Relaxed structures from a DFT study of O on Sb's site at the coherent twin boundary on (111) in GaSb (F-43m)

They can include metastable forms and reference structures, such as a clean host or a free molecule. Learned potentials proposed many of the starting structures, and made any amorphous part.

A guest at one site (Ga120OSb119, charge +1), relaxed in r2SCAN:
240
Lattice="13.009 -7.5107 0 0 15.0215 0 0 0 35.4334" pbc="T T T"
Ga 2.191 3.779 0.02
Ga 6.484 3.779 0.02
Ga 4.337 0.105 0.116
Sb 6.496 -3.713 2.637
Sb 10.841 -3.715 2.63
Sb 0.004 0.023 2.633
Sb 8.669 0.023 2.633
Sb 12.989 0.066 2.613
Sb 10.842 3.795 2.63
Sb 4.336 7.531 2.64
Sb 8.693 7.577 2.613
Sb 2.178 11.309 2.637
Sb 2.191 3.8 2.692
Sb 6.483 3.801 2.692
Sb 4.337 0.218 2.826
Ga 8.674 -4.955 3.517
Ga 2.198 -1.198 3.489
Ga 6.476 -1.198 3.489
Ga 10.846 -1.214 3.506
Ga 0.006 2.533 3.473
Ga 8.669 2.534 3.473
Ga 2.123 6.317 3.492
Ga 6.551 6.317 3.492
Ga 10.837 6.296 3.506
Ga 4.337 10.036 3.504
Ga 0.002 10.066 3.517
Ga 4.338 2.778 3.951
O 4.338 3.083 5.778
Sb 12.959 -4.964 6.133
Sb 6.491 -1.309 6.149
Sb 8.723 2.548 6.133
Sb 2.18 6.216 6.131
Sb 6.494 6.216 6.131
Sb 2.182 13.713 6.149
Sb 10.834 -1.26 6.162
Sb 10.848 6.25 6.161
Sb 0.025 9.985 6.171
Sb 4.337 10.005 6.16
Sb 8.649 9.985 6.171
Ga 4.338 4.703 6.671
Ga 8.691 -2.536 7.084
Ga 10.863 1.229 7.079
Ga 0.003 5.033 7.073
Ga 8.671 5.033 7.074
Ga 12.992 4.975 7.084
Ga 2.202 8.715 7.068
Ga 6.473 8.715 7.068
Ga 10.821 8.739 7.079
Ga 4.337 12.483 7.118
Ga 1.82 1.062 7.192
Ga 6.854 1.062 7.191
Sb 4.336 4.896 9.481
Sb 8.677 -2.547 9.747
Sb 13.005 -2.522 9.733
Sb 10.844 1.221 9.743
Sb 8.676 4.989 9.734
Sb 13.004 4.964 9.747
Sb 2.178 8.713 9.731
Sb 6.493 8.713 9.731
Sb 10.836 8.732 9.744
Sb 2.162 1.218 9.791
Sb 6.508 1.219 9.79
Sb 4.336 12.479 9.77
Ga 2.224 6.18 10.549
Ga 6.446 6.179 10.549
Ga 12.983 -5.015 10.639
Ga 6.512 -1.309 10.649
Ga 10.836 -1.281 10.638
Ga 4.334 2.527 10.624
Ga 8.696 2.495 10.638
Ga 10.843 6.23 10.639
Ga 0.011 9.966 10.633
Ga 4.335 9.964 10.637
Ga 8.658 9.966 10.633
Ga 2.158 13.712 10.649
Sb 2.194 6.216 13.22
Sb 6.479 6.216 13.22
Sb 13.006 -5.031 13.286
Sb 6.511 -1.281 13.293
Sb 10.843 -1.28 13.283
Sb 4.336 2.472 13.273
Sb 8.675 2.48 13.286
Sb 10.839 6.23 13.283
Sb 0.005 9.981 13.28
Sb 4.337 9.982 13.283
Sb 8.668 9.981 13.28
Sb 2.162 13.74 13.294
Ga 0.024 7.467 14.137
Ga 8.648 7.467 14.137
Ga 10.834 -3.784 14.168
Ga 4.336 -0.032 14.163
Ga 8.679 -0.024 14.172
Ga 2.169 3.735 14.157
Ga 6.503 3.735 14.157
Ga 10.847 3.727 14.168
Ga 4.336 7.473 14.155
Ga 13.002 7.487 14.172
Ga 2.169 11.232 14.171
Ga 6.503 11.232 14.171
Sb 10.839 -3.775 16.819
Sb 4.336 -0.017 16.816
Sb 8.675 -0.018 16.822
Sb 2.171 3.737 16.811
Sb 6.502 3.737 16.811
Sb 10.843 3.735 16.819
Sb 0.011 7.484 16.797
Sb 4.336 7.488 16.809
Sb 8.661 7.484 16.797
Sb 13.006 7.493 16.822
Sb 2.168 11.246 16.822
Sb 6.504 11.246 16.822
Ga 8.672 -2.522 17.706
Ga 2.167 1.236 17.702
Ga 6.504 1.236 17.701
Ga 10.852 1.229 17.695
Ga 0.001 4.987 17.7
Ga 4.336 4.989 17.703
Ga 8.67 4.987 17.7
Ga 2.17 8.74 17.7
Ga 6.502 8.74 17.7
Ga 10.829 8.739 17.695
Ga 0 12.5 17.706
Ga 4.336 12.501 17.704
Sb 8.673 -2.512 20.359
Sb 2.168 1.244 20.355
Sb 6.505 1.244 20.355
Sb 10.846 1.241 20.351
Sb 0.001 4.998 20.355
Sb 4.336 4.998 20.356
Sb 8.671 4.998 20.356
Sb 2.169 8.752 20.354
Sb 6.504 8.752 20.354
Sb 10.835 8.751 20.351
Sb 0 12.509 20.359
Sb 4.336 12.51 20.358
Ga 13.005 -5.017 21.237
Ga 6.504 -1.258 21.242
Ga 10.842 -1.26 21.241
Ga 4.336 2.496 21.241
Ga 8.675 2.493 21.237
Ga 2.169 6.251 21.243
Ga 6.503 6.251 21.243
Ga 10.839 6.251 21.241
Ga 0.001 10.006 21.242
Ga 4.336 10.005 21.24
Ga 8.67 10.006 21.242
Ga 2.167 13.763 21.242
Sb 8.672 -5.005 23.896
Sb 10.841 -1.25 23.895
Sb 2.167 -1.249 23.896
Sb 6.505 -1.249 23.896
Sb -0.001 2.504 23.892
Sb 4.336 2.505 23.894
Sb 8.673 2.504 23.892
Sb 2.17 6.262 23.897
Sb 6.502 6.262 23.897
Sb 10.84 6.261 23.895
Sb 0.001 10.016 23.896
Sb 4.336 10.017 23.894
Ga 13.007 -7.508 24.787
Ga 6.503 -3.751 24.784
Ga 10.841 -3.753 24.783
Ga 4.335 0.003 24.783
Ga 8.673 0.002 24.787
Ga 2.167 3.758 24.781
Ga 6.504 3.758 24.781
Ga 10.839 3.758 24.783
Ga 0 7.513 24.784
Ga 4.336 7.517 24.791
Ga 8.671 7.513 24.784
Ga 2.168 11.27 24.784
Sb 6.505 -3.739 27.459
Sb 10.844 -3.743 27.457
Sb -0.001 0.013 27.463
Sb 4.337 0.014 27.457
Sb 8.674 0.012 27.463
Sb 2.17 3.77 27.455
Sb 6.504 3.77 27.455
Sb 10.839 3.767 27.457
Sb 0.002 7.524 27.457
Sb 4.337 7.534 27.468
Sb 8.672 7.524 27.457
Sb 2.169 11.282 27.458
Ga 8.674 -4.992 28.341
Ga 2.171 -1.235 28.348
Ga 6.504 -1.235 28.348
Ga 10.846 -1.24 28.347
Ga 0.006 2.519 28.346
Ga 4.338 2.519 28.343
Ga 8.67 2.519 28.346
Ga 2.171 6.275 28.345
Ga 6.505 6.275 28.345
Ga 10.838 6.271 28.347
Ga 0.001 10.03 28.341
Ga 4.338 10.042 28.359
Sb 8.673 -4.984 30.994
Sb 2.17 -1.225 31.005
Sb 6.504 -1.225 31.005
Sb 10.848 -1.233 31.002
Sb 0.008 2.528 31.001
Sb 4.337 2.529 30.998
Sb 8.665 2.528 31.001
Sb 2.171 6.285 31
Sb 6.502 6.285 31
Sb 10.834 6.278 31.002
Sb 0 10.038 30.994
Sb 4.337 10.063 31.02
Ga 10.846 -6.233 31.868
Ga 8.675 -2.479 31.874
Ga 4.337 -2.449 31.926
Ga 2.176 1.277 31.89
Ga 6.498 1.277 31.89
Ga 10.838 1.277 31.868
Ga 0.011 5.029 31.893
Ga 4.337 5.031 31.881
Ga 8.664 5.029 31.893
Ga 2.172 8.792 31.877
Ga 6.503 8.792 31.877
Ga -0.001 12.543 31.874
Sb 10.848 -6.225 34.522
Sb 8.673 -2.473 34.53
Sb 10.835 1.285 34.522
Sb 4.337 5.04 34.541
Sb 2.173 8.801 34.532
Sb 6.5 8.801 34.532
Sb 0.001 12.548 34.53
Sb 4.337 -2.412 34.602
Sb 2.176 1.287 34.555
Sb 6.497 1.287 34.555
Sb 0.017 5.035 34.556
Sb 8.656 5.035 34.556
Ga 6.501 -3.716 35.414
Ga 10.844 -3.722 35.405
Ga 0.003 0.031 35.408
Ga 8.672 0.031 35.408
Ga 13.005 0.042 35.396
Ga 10.84 3.788 35.405
Ga 4.337 7.545 35.419
Ga 8.678 7.552 35.396
Ga 2.174 11.306 35.414

A guest at one site (Ga120OSb119, charge +1), relaxed in r2SCAN:
240
Lattice="13.009 -7.5107 0 0 15.0215 0 0 0 35.4334" pbc="T T T"
Ga 2.166 3.758 0.017
Ga 4.31 0.083 0.096
Ga 6.42 3.738 0.096
Sb 12.994 -7.494 2.647
Sb 6.464 -3.73 2.647
Sb 10.781 -3.734 2.628
Sb 8.648 0.015 2.633
Sb 12.962 0.042 2.628
Sb 10.799 3.778 2.647
Sb 4.314 7.516 2.647
Sb 8.644 7.533 2.643
Sb 2.136 11.281 2.643
Sb 2.117 3.785 2.695
Sb 4.293 0.134 2.81
Sb 6.367 3.727 2.81
Ga 12.942 -4.977 3.497
Ga 2.157 -1.246 3.53
Ga 6.473 -1.214 3.504
Ga 10.815 -1.235 3.513
Ga 8.625 2.514 3.504
Ga 12.974 2.534 3.532
Ga 2.11 6.303 3.497
Ga 6.495 6.268 3.53
Ga 10.818 6.285 3.512
Ga 4.303 10.022 3.512
Ga 8.631 10.032 3.532
Ga 4.144 2.616 3.999
O 3.811 2.807 5.977
Sb 0.017 2.546 6.135
Sb 2.14 6.224 6.135
Sb 6.515 -1.329 6.159
Sb 10.818 -1.238 6.165
Sb 2.256 -1.083 6.165
Sb 8.744 2.535 6.159
Sb 6.403 6.099 6.165
Sb 10.847 6.25 6.162
Sb 8.671 9.938 6.182
Sb 4.348 10.015 6.163
Sb 0.065 10.055 6.183
Ga 2.431 1.602 6.814
Ga 4.166 4.606 6.814
Ga 12.973 -2.481 7.043
Ga 10.891 -6.286 7.075
Ga 8.702 -2.567 7.089
Ga 10.91 1.261 7.089
Ga 8.663 5.025 7.083
Ga 2.217 8.735 7.074
Ga 6.46 8.663 7.068
Ga 4.318 12.519 7.082
Ga 0.064 12.608 7.069
Ga 6.939 1.002 7.252
Sb 2.269 1.304 9.565
Sb 4.342 4.893 9.565
Sb 10.89 -6.275 9.735
Sb 0.003 5.005 9.708
Sb 8.703 5 9.742
Sb 2.206 8.727 9.735
Sb 6.523 8.729 9.73
Sb 0.038 12.519 9.731
Sb 4.357 12.495 9.741
Sb 8.699 -2.536 9.751
Sb 6.544 1.229 9.827
Sb 10.882 1.244 9.75
Ga 10.859 -1.263 10.636
Ga 2.204 -1.207 10.555
Ga 0.075 2.495 10.56
Ga 2.212 6.197 10.561
Ga 6.483 6.204 10.554
Ga 10.877 6.249 10.63
Ga 0.049 10.005 10.624
Ga 4.362 9.986 10.63
Ga 8.704 9.975 10.624
Ga 6.529 -1.308 10.652
Ga 4.337 2.503 10.667
Ga 8.733 2.508 10.652
Sb 2.191 -1.231 13.225
Sb 0.046 2.486 13.228
Sb 2.207 6.229 13.228
Sb 6.499 6.229 13.225
Sb 6.53 -1.274 13.297
Sb 10.866 -1.266 13.279
Sb 4.371 2.484 13.303
Sb 8.705 2.493 13.296
Sb 10.865 6.245 13.276
Sb 0.034 10.005 13.272
Sb 4.361 10 13.276
Sb 8.698 9.99 13.272
Ga 10.879 -3.781 14.136
Ga 0.025 -0.004 14.149
Ga 0.041 7.49 14.136
Ga 4.352 7.491 14.149
Ga 8.675 7.479 14.134
Ga 2.196 11.28 14.134
Ga 4.355 -0.024 14.168
Ga 8.699 -0.016 14.171
Ga 2.19 3.743 14.156
Ga 10.876 3.745 14.169
Ga 6.534 3.75 14.168
Ga 6.531 11.24 14.169
Sb 10.865 -3.77 16.796
Sb 0.017 -0.006 16.805
Sb 4.351 -0.012 16.82
Sb 8.691 -0.011 16.822
Sb 2.185 3.746 16.811
Sb 6.522 3.749 16.82
Sb 10.862 3.747 16.821
Sb 0.025 7.498 16.797
Sb 4.35 7.499 16.805
Sb 8.679 7.493 16.796
Sb 2.187 11.27 16.796
Sb 6.523 11.252 16.821
Ga 4.352 -2.514 17.705
Ga 8.695 -2.519 17.695
Ga 2.181 1.244 17.701
Ga 6.519 1.243 17.702
Ga 10.865 1.239 17.695
Ga 0.016 4.998 17.697
Ga 4.349 4.999 17.701
Ga 8.69 4.998 17.705
Ga 6.518 8.747 17.698
Ga 10.849 8.749 17.685
Ga 2.184 8.762 17.685
Ga 0.02 12.514 17.698
Sb 2.176 8.762 20.345
Sb 10.845 8.756 20.345
Sb 4.344 -2.509 20.36
Sb 8.684 -2.511 20.353
Sb 2.175 1.248 20.356
Sb 6.512 1.247 20.357
Sb 10.853 1.245 20.353
Sb 0.008 5.003 20.354
Sb 4.343 5.003 20.356
Sb 8.681 5.003 20.36
Sb 6.512 8.755 20.355
Sb 0.01 12.515 20.354
Ga 2.174 -1.255 21.244
Ga 6.514 -1.257 21.239
Ga 10.848 -1.257 21.242
Ga 0.003 2.497 21.238
Ga 4.342 2.5 21.242
Ga 8.682 2.497 21.239
Ga 2.174 6.259 21.238
Ga 6.509 6.254 21.244
Ga 10.849 6.256 21.241
Ga 0.008 10.011 21.241
Ga 4.342 10.008 21.241
Ga 8.679 10.008 21.241
Sb 8.671 -5.008 23.897
Sb 13.006 -5.009 23.895
Sb 6.505 -1.251 23.896
Sb 10.84 -1.251 23.898
Sb 2.165 -1.25 23.9
Sb 4.335 2.504 23.896
Sb 8.672 2.502 23.896
Sb 2.168 6.262 23.895
Sb 6.501 6.26 23.9
Sb 10.84 6.26 23.897
Sb 0 10.016 23.897
Sb 4.335 10.014 23.897
Ga 6.501 -3.754 24.786
Ga 10.839 -3.755 24.786
Ga 4.334 0.001 24.784
Ga 8.67 0 24.791
Ga 13.007 0.001 24.786
Ga 2.163 3.757 24.782
Ga 6.502 3.756 24.784
Ga 10.837 3.756 24.786
Ga 4.333 7.514 24.795
Ga 8.67 7.51 24.787
Ga 13.004 7.511 24.795
Ga 2.167 11.268 24.787
Sb 10.832 -3.751 27.462
Sb 6.494 -3.746 27.463
Sb 4.324 0.007 27.46
Sb 8.664 0.006 27.469
Sb 13.001 0.006 27.462
Sb 2.157 3.762 27.459
Sb 6.493 3.763 27.46
Sb 10.828 3.76 27.463
Sb 4.326 7.525 27.474
Sb 8.661 7.516 27.463
Sb 12.992 7.514 27.474
Sb 2.158 11.275 27.463
Ga 8.662 -5 28.347
Ga 4.325 2.512 28.346
Ga 12.999 2.511 28.347
Ga 13 -5 28.353
Ga 2.158 -1.244 28.353
Ga 6.49 -1.242 28.352
Ga 10.835 -1.247 28.352
Ga 8.658 2.513 28.353
Ga 2.159 6.265 28.354
Ga 6.494 6.266 28.353
Ga 10.82 6.26 28.364
Ga 4.326 10.034 28.364
Sb 8.653 -4.997 31.001
Sb 12.992 -4.998 31.011
Sb 2.147 -1.239 31.011
Sb 6.481 -1.235 31.011
Sb 10.829 -1.245 31.009
Sb 4.315 2.516 31.003
Sb 8.647 2.515 31.011
Sb 12.99 2.515 31.001
Sb 2.152 6.269 31.012
Sb 6.483 6.271 31.012
Sb 10.802 6.259 31.025
Sb 4.317 10.048 31.025
Ga 4.315 -2.465 31.929
Ga 8.652 -2.491 31.876
Ga 12.998 -2.497 31.903
Ga 2.153 1.263 31.893
Ga 6.478 1.268 31.895
Ga 10.82 1.264 31.876
Ga 4.32 5.015 31.893
Ga 8.629 5.007 31.93
Ga 12.984 5.018 31.886
Ga 2.151 8.778 31.884
Ga 6.483 8.779 31.886
Ga 10.82 8.77 31.884
Sb 8.643 -2.487 34.531
Sb 10.812 1.27 34.531
Sb 12.977 5.022 34.542
Sb 2.146 8.784 34.54
Sb 6.476 8.784 34.542
Sb 10.812 8.772 34.54
Sb 12.995 -2.495 34.569
Sb 4.308 -2.439 34.605
Sb 2.143 1.266 34.558
Sb 6.472 1.271 34.564
Sb 4.312 5.022 34.558
Sb 8.603 5 34.606
Ga 6.477 -3.732 35.424
Ga 10.807 -3.741 35.409
Ga 8.648 0.015 35.411
Ga 12.981 0.024 35.41
Ga 10.808 3.769 35.424
Ga 4.311 7.531 35.427
Ga 8.64 7.525 35.424
Ga 12.98 7.524 35.427
Ga 2.141 11.288 35.423

A guest at one site (Ga120OSb119, charge +1), relaxed in r2SCAN:
240
Lattice="13.009 -7.5107 0 0 15.0215 0 0 0 35.4334" pbc="T T T"
Sb 10.837 -3.752 2.634
Sb 0 -0.001 2.63
Sb 4.337 -0.007 2.623
Sb 8.675 -0.001 2.63
Sb 13.005 0.003 2.634
Sb 2.163 3.759 2.623
Sb 6.511 3.759 2.623
Sb 10.847 3.758 2.634
Sb 4.337 7.512 2.63
Sb 8.679 7.513 2.634
Sb 2.169 11.26 2.634
Sb 6.505 11.26 2.634
Ga 8.674 -5.007 3.525
Ga 13.006 -5.007 3.504
Ga 6.508 -1.255 3.505
Ga 10.84 -1.25 3.522
Ga 4.338 2.504 3.476
Ga 8.679 2.504 3.504
Ga 2.167 6.263 3.505
Ga 6.509 6.263 3.504
Ga 10.844 6.26 3.521
Ga 0.002 10.015 3.525
Ga 4.338 10.012 3.522
Ga 2.168 13.766 3.504
Sb 4.337 2.503 6.134
Sb 8.673 -5.007 6.185
Sb 12.998 -5.001 6.161
Sb 6.506 -1.265 6.162
Sb 10.836 -1.249 6.181
Sb 8.686 2.509 6.161
Sb 2.158 6.266 6.162
Sb 6.516 6.266 6.161
Sb 10.847 6.262 6.181
Sb 0.001 10.014 6.185
Sb 4.337 10.008 6.181
Sb 2.168 13.756 6.161
Ga 2.164 1.249 7.001
Ga 6.512 1.249 7.001
Ga 4.338 5.014 7.001
Ga 10.843 -6.257 7.076
Ga 4.338 -2.506 7.057
Ga 8.672 -2.504 7.076
Ga 10.841 1.254 7.077
Ga -0.001 5.008 7.057
Ga 8.676 5.008 7.056
Ga 2.169 8.761 7.076
Ga 6.507 8.761 7.076
Ga 0.004 12.518 7.076
Sb 13.003 -2.5 9.731
Sb 2.106 1.216 9.697
Sb 6.567 1.215 9.697
Sb 8.679 5.011 9.731
Sb 4.336 5.079 9.697
Sb 4.336 12.51 9.731
Sb 10.847 -6.253 9.755
Sb 8.664 -2.502 9.756
Sb 10.835 1.258 9.756
Sb 2.166 8.754 9.756
Sb 6.507 8.754 9.756
Sb 0.008 12.52 9.755
Ga 4.336 2.503 10.087
Ga 8.672 -5.008 10.645
Ga 10.836 -1.25 10.633
Ga 10.844 6.261 10.633
Ga -0.001 10.014 10.645
Ga 4.336 10.009 10.633
Ga 13.004 -4.985 10.655
Ga 6.486 -1.268 10.655
Ga 8.677 2.526 10.655
Ga 2.145 6.251 10.655
Ga 6.526 6.251 10.655
Ga 2.185 13.753 10.655
Sb 8.673 -5.008 13.292
Sb 10.863 -1.264 13.28
Sb 2.251 -1.084 13.298
Sb 6.421 -1.085 13.299
Sb 0.187 2.491 13.298
Sb 8.485 2.492 13.298
Sb 2.272 6.103 13.299
Sb 6.401 6.102 13.298
Sb 10.819 6.246 13.279
Sb 0 10.015 13.292
Sb 4.337 10.039 13.28
O 4.337 2.503 13.907
Ga 10.933 -3.781 14.16
Ga 6.481 -3.664 14.16
Ga 8.684 -0.007 14.155
Ga 4.335 0.505 14.2
Ga 2.604 3.502 14.2
Ga 6.067 3.502 14.2
Ga 10.748 3.73 14.161
Ga 0.068 7.444 14.16
Ga 8.604 7.443 14.161
Ga 4.336 7.523 14.154
Ga 12.997 7.503 14.155
Ga 2.192 11.358 14.16
Sb 10.85 -3.765 16.809
Sb 6.508 -3.742 16.809
Sb 0.006 0.003 16.813
Sb 8.667 0.003 16.813
Sb 4.336 0.064 16.836
Sb 2.223 3.723 16.836
Sb 6.45 3.724 16.835
Sb 10.832 3.745 16.81
Sb 0.013 7.507 16.809
Sb 4.336 7.504 16.813
Sb 8.66 7.508 16.809
Sb 2.165 11.279 16.809
Ga 4.336 -2.484 17.662
Ga 8.68 -2.498 17.696
Ga 10.839 1.241 17.696
Ga 0.017 4.997 17.662
Ga 8.656 4.997 17.662
Ga 13.001 5.012 17.696
Ga 2.177 8.766 17.696
Ga 6.495 8.766 17.696
Ga 10.841 8.753 17.696
Ga 2.159 1.247 17.762
Ga 6.512 1.247 17.761
Ga 4.336 5.016 17.761
Sb 4.336 -2.485 20.329
Sb 8.679 -2.506 20.349
Sb 10.846 1.247 20.349
Sb 0.017 4.997 20.328
Sb 8.656 4.997 20.328
Sb 13.002 5.004 20.349
Sb 2.169 8.769 20.349
Sb 6.503 8.769 20.349
Sb 10.835 8.758 20.349
Sb 2.161 1.247 20.398
Sb 6.512 1.247 20.397
Sb 4.336 5.015 20.397
Ga 8.672 -5.008 21.237
Ga 12.997 -5.006 21.246
Ga 6.508 -1.263 21.246
Ga 10.853 -1.26 21.223
Ga 8.683 2.505 21.245
Ga 2.16 6.267 21.246
Ga 6.511 6.267 21.246
Ga 10.828 6.251 21.223
Ga 0 10.013 21.237
Ga 4.336 10.028 21.223
Ga 2.164 13.758 21.246
Ga 4.336 2.503 21.258
Sb 8.672 -5.008 23.888
Sb 13.003 -5.005 23.895
Sb 6.504 -1.259 23.895
Sb 10.847 -1.256 23.879
Sb 4.336 2.503 23.904
Sb 8.678 2.506 23.894
Sb 2.163 6.262 23.894
Sb 6.51 6.262 23.894
Sb 10.835 6.255 23.879
Sb 0 10.014 23.888
Sb 4.336 10.021 23.879
Sb 2.168 13.763 23.895
Ga 10.836 -3.754 24.781
Ga 4.335 -0.004 24.781
Ga 8.676 -0.003 24.769
Ga 13.004 0.002 24.781
Ga 2.164 3.756 24.781
Ga 6.507 3.756 24.781
Ga 10.844 3.757 24.781
Ga 4.335 7.515 24.769
Ga 8.676 7.512 24.781
Ga 13.004 7.507 24.769
Ga 2.167 11.261 24.781
Ga 6.504 11.261 24.781
Sb 8.674 -0.001 27.443
Sb 4.337 7.512 27.443
Sb -0.001 15.02 27.443
Sb 10.839 -3.754 27.451
Sb 4.337 -0.002 27.451
Sb 13.007 0 27.451
Sb 2.167 3.756 27.451
Sb 6.507 3.756 27.451
Sb 10.843 3.757 27.451
Sb 8.676 7.511 27.451
Sb 2.169 11.263 27.451
Sb 6.504 11.263 27.451
Ga 8.674 -5.007 28.338
Ga 2.167 -1.253 28.334
Ga 6.508 -1.253 28.334
Ga 10.84 -1.251 28.338
Ga -0.001 2.503 28.334
Ga 4.337 2.504 28.334
Ga 8.676 2.503 28.334
Ga 2.169 6.261 28.334
Ga 6.506 6.261 28.334
Ga 10.844 6.26 28.338
Ga 0.001 10.014 28.338
Ga 4.338 10.012 28.338
Sb 8.673 -5.008 30.989
Sb 2.168 -1.253 30.986
Sb 6.505 -1.253 30.986
Sb 10.839 -1.251 30.989
Sb 0 2.503 30.986
Sb 4.337 2.503 30.986
Sb 8.673 2.503 30.986
Sb 2.168 6.259 30.986
Sb 6.505 6.259 30.986
Sb 10.843 6.259 30.989
Sb 0 10.014 30.989
Sb 4.337 10.012 30.989
Ga 10.842 -6.258 31.87
Ga 4.337 -2.505 31.866
Ga 8.673 -2.504 31.87
Ga 2.169 1.251 31.867
Ga 6.506 1.251 31.867
Ga 10.841 1.253 31.87
Ga 0 5.008 31.866
Ga 4.337 5.007 31.867
Ga 8.675 5.008 31.866
Ga 2.168 8.762 31.87
Ga 6.506 8.762 31.87
Ga 0.002 12.517 31.87
Sb 10.842 -6.258 34.526
Sb 8.671 -2.504 34.526
Sb 13.007 -2.502 34.523
Sb 2.168 1.251 34.523
Sb 6.506 1.251 34.523
Sb 10.841 1.253 34.526
Sb 4.337 5.007 34.523
Sb 8.676 5.008 34.524
Sb 2.168 8.761 34.526
Sb 6.506 8.761 34.526
Sb 0.003 12.517 34.526
Sb 4.337 12.514 34.524
Ga 10.84 -3.754 35.409
Ga 0.001 0 35.406
Ga 4.338 -0.003 35.4
Ga 8.674 0 35.406
Ga 2.167 3.757 35.4
Ga 6.508 3.757 35.4
Ga 10.844 3.757 35.409
Ga -0.001 7.512 35.409
Ga 4.338 7.511 35.406
Ga 8.676 7.512 35.409
Ga 2.17 11.263 35.409
Ga 6.505 11.263 35.409
